Relaxed structures: Fm-3m Xe(100) on I-43m Ca4Al6O13(100)

4 cells of Xe(100) on 1 of Ca4Al6O13(100), with [01-1] along [001]; the film is strained by +1.5% and +1.5% in the plane and −1.9% along its normal. The learned potential PET-MAD placed the film on the substrate, for up to three pairs of terminations. DFT then relaxed up to 6 Å on each side of the interface, with the rest of the substrate held and the rest of the film rigid, and the same atoms of each slab alone.

The interface (Al30Ca20O65Xe24), relaxed in r2SCAN+rVV10:
139
Lattice="8.7841 0 0 0 8.7841 0 0 0 53.76" pbc="T T F"
O 0.798 2.04 6.783
Ca 3.032 1.887 6.859
Al 0.293 3.564 7.353
O 1.289 4.854 7.785
O 4.991 1.2 7.879
O 7.483 3.464 7.941
Ca 7.353 1.173 7.982
O 5.714 5.687 8.441
O 3.197 3.094 8.607
Al 2.229 4.425 9.188
Al 6.621 4.373 9.162
Al 4.478 2.107 9.298
Al 4.611 6.43 9.455
O 8.444 0.33 9.63
O 5.654 3.172 10.039
O 3.149 5.717 9.956
O 7.582 5.138 10.419
O 3.624 1.178 10.52
O 1.282 3.696 10.484
O 5.221 7.58 10.543
Ca 1.317 1.418 10.629
Ca 7.533 7.421 10.648
Al 0.001 4.402 11.442
Al 4.389 8.777 11.534
Ca 5.776 3.036 12.301
Ca 2.992 5.713 12.306
O 8.02 3.184 12.443
O 0.766 5.644 12.42
O 5.582 0.815 12.505
O 3.183 7.943 12.489
O 1.229 1.229 12.891
O 7.555 7.555 12.891
Al 2.196 0 13.678
Al 6.588 0 13.678
Al 0 2.196 13.678
O 4.392 4.392 13.678
Al 0 6.588 13.678
O 7.555 1.229 14.465
O 1.229 7.555 14.465
O 3.163 0.787 14.907
O 0.787 3.163 14.907
O 7.997 5.621 14.907
O 5.621 7.997 14.907
Ca 3.043 3.043 15.027
Ca 5.742 5.742 15.027
Al 4.392 0 15.874
Al 0 4.392 15.874
Ca 7.434 1.349 16.72
Ca 1.349 7.434 16.72
O 5.179 1.229 16.84
O 7.555 3.605 16.84
O 1.229 5.179 16.84
O 3.605 7.555 16.84
O 3.163 3.163 17.283
O 5.621 5.621 17.283
O 0 0 18.07
Al 4.392 2.196 18.07
Al 2.196 4.392 18.07
Al 6.588 4.392 18.07
Al 4.392 6.588 18.07
O 5.621 3.163 18.857
O 3.163 5.621 18.857
O 3.605 1.229 19.299
O 1.229 3.605 19.299
O 7.555 5.179 19.299
O 5.179 7.555 19.299
Ca 1.349 1.349 19.419
Ca 7.434 7.434 19.419
Al 4.392 0 20.266
Al 0 4.392 20.266
Ca 5.742 3.043 21.112
Ca 3.043 5.742 21.112
O 5.621 0.787 21.232
O 7.997 3.163 21.232
O 0.787 5.621 21.232
O 3.163 7.997 21.232
O 1.229 1.229 21.675
O 7.555 7.555 21.675
Al 2.196 0 22.462
Al 6.588 0 22.462
Al 0 2.196 22.462
O 4.392 4.392 22.462
Al 0 6.588 22.462
O 7.555 1.229 23.249
O 1.229 7.555 23.249
O 3.197 0.811 23.648
O 0.756 3.175 23.708
O 8.02 5.648 23.727
O 5.607 7.945 23.659
Ca 3.008 3.042 23.832
Ca 5.788 5.71 23.839
Al 4.399 8.778 24.613
Al 0.001 4.404 24.703
Ca 7.491 1.417 25.506
Ca 1.241 7.428 25.485
O 5.177 1.175 25.626
O 3.562 7.563 25.584
O 7.51 3.703 25.678
O 1.219 5.138 25.713
O 3.185 3.206 26.089
O 5.639 5.718 26.208
O 0.364 0.349 26.499
Al 4.159 6.409 26.672
Al 4.333 2.121 26.843
Al 2.179 4.369 26.967
Al 6.555 4.423 26.975
O 5.621 3.073 27.578
O 3.076 5.676 27.716
Ca 1.462 1.138 28.16
O 3.801 1.177 28.228
O 1.318 3.427 28.157
O 7.534 4.855 28.357
Al 8.496 3.513 28.707
Ca 5.805 1.696 29.234
O 8.016 1.995 29.301
Xe 2.089 8.215 31.289
Xe 6.493 8.047 31.502
Xe 2.012 3.903 31.583
Xe 6.223 3.937 31.801
Xe 4.176 1.61 34.638
Xe 8.607 1.633 34.572
Xe 8.62 6.069 34.649
Xe 4.164 6.101 34.694
Xe 2.005 3.859 37.67
Xe 6.397 3.859 37.67
Xe 2.005 8.251 37.67
Xe 6.397 8.251 37.67
Xe 4.201 1.663 40.674
Xe 8.593 1.663 40.674
Xe 4.201 6.055 40.674
Xe 8.593 6.055 40.674
Xe 1.992 3.869 43.741
Xe 6.384 3.869 43.741
Xe 1.992 8.261 43.741
Xe 6.384 8.261 43.741
Xe 4.181 1.658 46.867
Xe 8.573 1.658 46.867
Xe 4.181 6.05 46.867
Xe 8.573 6.05 46.867

The strained slab of Fm-3m Xe(100) alone (Xe24), relaxed in r2SCAN+rVV10:
24
Lattice="8.7841 0 0 0 8.7841 0 0 0 28.8" pbc="T T F"
Xe 2.012 3.871 6.706
Xe 6.406 3.862 6.712
Xe 2.015 8.267 6.723
Xe 6.411 8.252 6.715
Xe 4.222 1.669 9.838
Xe 8.615 1.657 9.835
Xe 8.609 6.044 9.839
Xe 4.215 6.057 9.835
Xe 2.035 3.867 12.898
Xe 6.427 3.867 12.898
Xe 2.035 8.259 12.898
Xe 6.427 8.259 12.898
Xe 4.231 1.671 15.901
Xe 8.623 1.671 15.901
Xe 4.231 6.063 15.901
Xe 8.623 6.063 15.901
Xe 2.021 3.877 18.969
Xe 6.413 3.877 18.969
Xe 2.021 8.269 18.969
Xe 6.413 8.269 18.969
Xe 4.211 1.667 22.094
Xe 8.603 1.667 22.094
Xe 4.211 6.059 22.094
Xe 8.603 6.059 22.094
